Relaxed crystal structures

LiCo2F5 (I41/amd), relaxed in r2SCAN+U:
{"group": "I4_1/amd", "origin": 2, "cell": {"a": 5.654, "c": 13.005}, "sites": [["Li", "4b", 0, 0.25, 0.375], ["Co", "8c", 0, 0, 0], ["F", "4a", 0, 0.75, 0.125], ["F", "16h", 0, 0.5207, 0.2976]]}

CoFe2F6 (P42/mnm), relaxed in r2SCAN+U:
{"group": "P4_2/mnm", "cell": {"a": 4.697, "c": 9.842}, "sites": [["Co", "2a", 0, 0, 0], ["Fe", "4e", 0, 0, 0.3335], ["F", "4f", 0.3006, 0.3006, 0], ["F", "8j", 0.3028, 0.3028, 0.3363]]}

ZnCo2F6 (P42/mnm), relaxed in r2SCAN+U:
{"group": "P4_2/mnm", "cell": {"a": 4.692, "c": 9.521}, "sites": [["Zn", "2a", 0, 0, 0], ["Co", "4e", 0, 0, 0.3334], ["F", "4f", 0.3036, 0.3036, 0], ["F", "8j", 0.3044, 0.3044, 0.3347]]}
